Relaxed structures from a DFT study of gaseous V(NEtMe)4; name: tetrakis(ethylmethylamido)vanadium

They can include metastable forms and fragments. An ion may have rearranged or come apart. Learned potentials proposed many of the starting structures.

The neutral form of V(NEtMe)4 (12 C, 32 H, 4 N and 1 V atoms, doublet), relaxed in ωB97X-D3(BJ):
49
pbc="F F F"
V 0.172 -0.075 0.041
C -0.183 -1.278 -3.811
C 0.55 -0.383 -2.811
N 0.694 -0.979 -1.491
C 1.689 -2.033 -1.419
H -1.193 -1.522 -3.443
H 0.354 -2.225 -3.978
H -0.284 -0.775 -4.786
H 1.547 -0.116 -3.217
H -0.004 0.563 -2.701
H 1.39 -2.931 -1.992
H 2.669 -1.697 -1.812
H 1.833 -2.343 -0.373
C -1.511 -0.628 3.361
C -0.113 -0.898 2.8
N -0.091 -1.305 1.403
C -0.696 -2.599 1.148
H -2.022 0.141 2.76
H -2.138 -1.533 3.358
H -1.45 -0.27 4.402
H 0.492 0.017 2.896
H 0.388 -1.673 3.415
H -0.201 -3.392 1.743
H -0.591 -2.859 0.084
H -1.775 -2.628 1.389
C 3.097 1.559 2.405
C 2.706 0.667 1.225
N 1.509 1.111 0.527
C 1.68 2.343 -0.222
H 3.347 2.581 2.078
H 3.978 1.152 2.926
H 2.269 1.63 3.129
H 3.557 0.605 0.516
H 2.528 -0.358 1.589
H 0.797 2.524 -0.854
H 1.798 3.223 0.438
H 2.567 2.298 -0.884
C -3.045 1.011 -2.158
C -2.495 0.213 -0.975
N -1.393 0.866 -0.285
C -1.776 2.036 0.481
H -3.855 0.457 -2.66
H -3.456 1.981 -1.837
H -2.253 1.208 -2.898
H -2.139 -0.767 -1.336
H -3.317 0.002 -0.26
H -0.937 2.362 1.113
H -2.64 1.828 1.143
H -2.055 2.888 -0.168

The cation of V(NEtMe)4 (12 C, 32 H, 4 N and 1 V atoms, charge +1, singlet), relaxed in ωB97X-D3(BJ):
49
pbc="F F F"
V -0.002 -0.003 0.002
C -3 -2.096 0.401
C -1.965 -2.026 -0.717
N -1.407 -0.68 -0.88
C -2.191 0.219 -1.722
H -2.535 -1.858 1.371
H -3.429 -3.107 0.466
H -3.829 -1.392 0.23
H -1.141 -2.725 -0.51
H -2.407 -2.334 -1.68
H -3.231 0.293 -1.363
H -2.207 -0.152 -2.761
H -1.755 1.228 -1.726
C 1.418 -1.422 -3.079
C 1.294 0.021 -2.6
N 1.371 0.136 -1.141
C 2.724 0.203 -0.595
H 2.36 -1.881 -2.742
H 1.4 -1.466 -4.179
H 0.579 -2.026 -2.699
H 2.09 0.648 -3.037
H 0.337 0.447 -2.936
H 2.701 0.205 0.504
H 3.222 1.128 -0.929
H 3.33 -0.657 -0.927
C 1.353 -0.061 3.422
C 0.173 -0.799 2.797
N 0.383 -1.087 1.375
C 1.13 -2.309 1.092
H 1.181 0.099 4.497
H 2.289 -0.631 3.315
H 1.486 0.923 2.946
H -0.012 -1.754 3.317
H -0.744 -0.199 2.901
H 0.554 -3.19 1.423
H 2.101 -2.311 1.615
H 1.319 -2.409 0.013
C 0.236 3.589 -0.755
C 0.503 2.813 0.531
N -0.35 1.628 0.657
C -1.672 1.872 1.228
H 0.474 2.969 -1.634
H 0.861 4.494 -0.796
H -0.816 3.906 -0.827
H 1.555 2.494 0.566
H 0.336 3.452 1.415
H -2.211 2.651 0.664
H -2.278 0.954 1.213
H -1.577 2.203 2.275

The anion of V(NEtMe)4 (12 C, 32 H, 4 N and 1 V atoms, charge -1, triplet), relaxed in ωB97X-D3(BJ):
49
pbc="F F F"
V 0.199 -0.087 0.058
C -0.279 -1.37 -3.895
C 0.457 -0.491 -2.872
N 0.614 -1.1 -1.571
C 1.652 -2.101 -1.538
H -1.292 -1.607 -3.531
H 0.25 -2.322 -4.065
H -0.372 -0.858 -4.871
H 1.447 -0.205 -3.304
H -0.106 0.45 -2.75
H 1.414 -3.011 -2.134
H 2.628 -1.72 -1.925
H 1.82 -2.434 -0.5
C -1.418 -0.57 3.292
C -0.022 -1.045 2.856
N 0.087 -1.453 1.472
C -0.611 -2.689 1.201
H -1.74 0.275 2.663
H -2.171 -1.369 3.191
H -1.419 -0.24 4.347
H 0.686 -0.217 3.032
H 0.295 -1.875 3.531
H -0.243 -3.521 1.846
H -0.454 -2.986 0.152
H -1.714 -2.641 1.354
C 3.144 1.631 2.565
C 2.705 0.777 1.366
N 1.496 1.234 0.72
C 1.703 2.434 -0.058
H 3.362 2.669 2.263
H 4.054 1.221 3.039
H 2.342 1.664 3.321
H 3.557 0.731 0.643
H 2.545 -0.259 1.712
H 0.813 2.644 -0.674
H 1.886 3.342 0.561
H 2.572 2.349 -0.754
C -3.119 1.018 -2.222
C -2.502 0.282 -1.023
N -1.397 0.97 -0.396
C -1.81 2.123 0.366
H -3.945 0.435 -2.667
H -3.523 2 -1.927
H -2.357 1.187 -3
H -2.146 -0.705 -1.367
H -3.317 0.075 -0.286
H -0.972 2.486 0.983
H -2.657 1.899 1.059
H -2.145 2.978 -0.263
